Relaxed structures: Ba0.5Pb0.5HfO3/SrZr0.75Hf0.25O3 on Ca0.5Pb0.5HfO3(001)

Each layer is strained to the substrate's lattice, and an alloy is one ordered cell. In a superlattice, the layers' middles were held while the interfaces relaxed.

Bulk Ba0.5Pb0.5HfO3, strained in its (001) plane, started from a⁻a⁻c⁺ tilts (Ba0.5Pb0.5HfO3), relaxed in r2SCAN:
{"group": "Cmcm", "cell": {"a": 8.099, "b": 8.099, "c": 8.459}, "sites": [["Ba", "4c", 0, 0.009, 0.75], ["Hf", "8d", 0.25, 0.25, 0], ["O", "8e", 0.2148, 0, 0], ["O", "8f", 0, 0.2845, 0.5241], ["O", "8g", 0.2222, 0.2585, 0.25], ["Pb", "4c", 0, 0.4805, 0.25]]}

Bulk Ba0.5Pb0.5HfO3, strained in its (001) plane, started from a⁻a⁻c⁻ tilts (Ba0.5Pb0.5HfO3), relaxed in r2SCAN:
{"group": "P2/c", "cell": {"a": 5.727, "b": 5.727, "c": 8.461, "beta": 90.17}, "sites": [["Ba", "2f", 0.5, 0.4977, 0.25], ["Hf", "2c", 0, 0.5, 0], ["Hf", "2d", 0.5, 0, 0], ["O", "2e", 0, 0.4743, 0.75], ["O", "2f", 0.5, 0.011, 0.75], ["O", "4g", 0.2074, 0.2076, 0.0067], ["O", "4g", 0.291, 0.2913, 0.4953], ["Pb", "2e", 0, 0.0182, 0.75]]}

A superlattice of the two layers (5 Ba, 14 Hf, 72 O, 6 Pb, 13 Sr and 10 Zr atoms), relaxed in r2SCAN:
120
Lattice="5.727 0 0 0 5.727 0 0.0024 -0.0735 50.1824" pbc="T T T"
O 4.042 1.162 0.097
O 4.595 4.014 0.173
Ba 2.875 0.004 2.114
O 2.623 2.897 2.12
O 0.139 5.582 2.117
Pb 0.071 3.015 2.156
O 4.469 1.597 4.141
Hf 5.724 0.007 4.23
Hf 2.842 2.849 4.23
O 4.078 4.474 4.158
O 1.65 1.175 4.295
O 1.172 4.028 4.332
Ba 2.854 -0.01 6.342
O 3.004 2.865 6.347
O 5.649 5.59 6.348
Pb 5.632 2.976 6.361
O 1.189 1.651 8.405
O 1.668 4.505 8.422
O 4.059 1.171 8.501
Hf 2.864 2.838 8.461
O 4.538 4.025 8.518
Hf 0 5.702 8.461
Pb 0.104 2.832 10.577
O 2.716 2.832 10.577
O 0.063 5.695 10.577
Ba 2.877 5.695 10.577
O 4.538 1.638 12.635
O 1.668 1.158 12.732
Hf 2.863 2.825 12.692
O 1.189 4.013 12.749
O 4.059 4.492 12.653
Hf 5.727 5.689 12.692
O 3.011 2.819 14.808
Pb 5.623 2.819 14.808
Ba 2.85 5.682 14.808
O 5.664 5.682 14.808
O 1.2 1.615 16.87
Hf 2.861 2.818 16.926
O 1.67 4.479 16.865
Hf 0.002 5.682 16.919
O 4.067 1.151 16.983
O 4.541 3.999 16.959
O 2.695 2.843 19.04
Pb 0.094 2.9 19.01
O 0.078 5.555 19.038
Ba 2.875 5.69 19.055
O 4.562 1.641 20.932
Hf 2.879 2.807 21.16
O 4.023 4.513 21.177
Hf 5.721 5.668 21.151
O 1.688 1.124 21.282
O 1.215 4.02 21.27
O 5.485 0.115 23.231
O 3.129 2.671 23.239
Pb 5.659 2.662 23.22
Sr 2.892 5.686 23.216
O 1.758 4.551 25.103
O 1.111 1.679 25.183
Zr 2.838 2.77 25.346
Zr 0.021 5.617 25.336
O 4.025 1.096 25.591
O 4.546 3.971 25.574
O 0.357 -0.003 27.404
Sr 5.696 2.616 27.405
O 2.507 2.89 27.421
Sr 2.885 5.492 27.403
O 4.051 1.124 29.188
O 4.531 3.973 29.198
Hf 2.866 2.792 29.483
Zr 5.722 5.65 29.481
O 1.2 1.599 29.759
O 1.675 4.455 29.772
Sr 2.836 0.093 31.542
O 3.245 2.697 31.541
Sr 0.027 2.953 31.539
O 5.34 5.563 31.549
O 1.179 1.615 33.322
O 1.687 4.478 33.324
Zr 2.864 2.792 33.62
Zr 5.728 5.656 33.62
O 4.042 1.107 33.917
O 4.55 3.969 33.919
O 0.39 0.023 35.691
Sr 5.701 2.627 35.697
O 2.48 2.883 35.701
Sr 2.892 5.49 35.697
O 4.057 1.13 37.466
O 4.525 3.984 37.464
Hf 2.865 2.792 37.761
Zr 0.001 5.655 37.761
O 1.205 1.599 38.058
O 1.673 4.453 38.056
Sr 2.837 0.093 39.824
O 3.25 2.701 39.821
Sr 0.028 2.956 39.825
O 5.339 5.56 39.83
O 1.181 1.615 41.6
O 1.689 4.478 41.606
Zr 2.868 2.792 41.898
Zr 0.002 5.656 41.9
O 4.042 1.104 42.193
O 4.554 3.967 42.198
O 0.386 0.029 43.97
Sr 5.706 2.629 43.98
O 2.489 2.877 43.976
Sr 2.894 5.491 43.981
O 4.051 1.122 45.772
O 4.537 3.979 45.757
Hf 2.862 2.792 46.032
Zr 0.013 5.653 46.038
O 1.192 1.617 46.326
O 1.696 4.474 46.298
Sr 2.858 0.082 48.102
O 3.202 2.737 48.092
Sr 0.025 2.94 48.134
O 5.404 5.556 48.117
O 1.676 4.465 49.927
O 1.22 1.573 49.959
Hf 5.723 -0.044 50.166
Zr 2.896 2.815 50.163
